Relaxed point defects in NbRe (Cmmm)

Each is one defect in a periodic cell, named by the atoms that it adds and removes. Nearby atoms may have rearranged, and its site needn't be the most stable one. Unless it was free, the lattice is the bulk crystal's, which may come from another functional.

Pd in place of one Nb atom (Nb23PdRe24), relaxed in r2SCAN:
48
Lattice="9.5295 0 0 3.1765 0 -8.9887 0 9.0396 -4.4943" pbc="T T T"
Re 3.178 6.83 -11.252
Re 4.781 4.524 -11.235
Re 7.947 4.522 -11.234
Re 11.112 4.522 -11.232
Re 6.356 6.777 -11.242
Re 9.534 6.777 -11.242
Re 4.77 9.038 -11.2
Pd 3.182 0.003 -8.989
Nb 6.324 0.003 -8.989
Nb 9.571 0.002 -8.985
Nb 4.772 2.267 -8.982
Nb 7.948 2.258 -8.99
Nb 11.119 2.263 -8.983
Nb 3.181 4.518 -9.004
Nb 6.362 4.536 -8.985
Nb 9.534 4.546 -8.972
Nb 4.769 6.781 -8.985
Nb 7.945 6.777 -8.99
Nb 11.124 6.783 -8.985
Re 3.175 2.215 -6.761
Re 7.947 0.005 -6.737
Re 11.127 -0.001 -6.696
Re 6.363 2.266 -6.746
Re 9.528 2.273 -6.744
Re 1.594 4.523 -6.739
Re 4.772 4.526 -6.741
Re 7.944 4.519 -6.738
Re 3.188 6.774 -6.735
Re 6.353 6.779 -6.733
Re 9.541 6.832 -6.718
Nb 3.187 0.003 -4.481
Nb 6.359 0.003 -4.493
Nb 9.529 0.003 -4.504
Nb 1.592 2.263 -4.494
Nb 4.771 2.269 -4.49
Nb 7.947 2.265 -4.495
Nb 3.182 4.5 -4.506
Nb 6.354 4.509 -4.494
Nb 9.535 4.527 -4.475
Nb 1.597 6.782 -4.496
Nb 4.769 6.787 -4.489
Nb 7.945 6.779 -4.498
Re 1.591 0.005 -2.29
Re 7.946 0.007 -2.28
Re 4.771 0 -2.248
Re 9.538 2.214 -2.227
Re 3.181 2.267 -2.237
Re 6.36 2.268 -2.237

Pd in place of one Re atom (Nb24PdRe23), relaxed in r2SCAN:
48
Lattice="9.5295 0 0 3.1765 0 -8.9887 0 9.0396 -4.4943" pbc="T T T"
Re 4.774 4.507 -11.227
Re 11.114 4.525 -11.234
Re 3.123 6.753 -11.233
Re 6.416 6.754 -11.233
Re 9.537 6.777 -11.236
Re 11.158 9.039 -11.234
Nb 9.539 0.003 -8.976
Nb 7.948 2.26 -8.997
Nb 11.119 2.263 -8.994
Nb 3.185 4.519 -8.99
Nb 6.354 4.526 -8.983
Nb 9.535 4.523 -8.987
Nb 4.767 6.8 -9.028
Nb 7.951 6.782 -8.98
Nb 11.122 6.786 -8.976
Nb 4.773 2.246 -8.946
Pd 4.767 0.002 -6.74
Re 7.913 0.007 -6.74
Re 3.125 2.293 -6.74
Re 6.417 2.291 -6.74
Re 9.533 2.268 -6.738
Re 1.587 4.534 -6.734
Re 4.765 4.539 -6.746
Re 7.954 4.521 -6.74
Re 3.186 6.773 -6.738
Re 6.351 6.789 -6.738
Re 9.539 6.798 -6.742
Nb 3.157 0.003 -4.455
Nb 6.385 0.003 -4.473
Nb 9.531 0.002 -4.503
Nb 4.769 2.245 -4.533
Nb 1.592 2.261 -4.488
Nb 7.948 2.263 -4.48
Nb 3.181 4.523 -4.492
Nb 6.354 4.52 -4.497
Nb 9.539 4.525 -4.488
Nb 1.595 6.801 -4.452
Nb 4.772 6.784 -4.497
Nb 7.945 6.782 -4.504
Re 4.775 0 -2.257
Re 4.776 4.511 -2.251
Re 1.589 0.007 -2.234
Re 7.946 0.003 -2.245
Re 6.354 2.248 -2.243
Re 3.178 2.273 -2.247
Re 9.543 2.257 -2.247
Nb 3.207 0.003 -0.035
Nb 9.509 0.003 -0.018
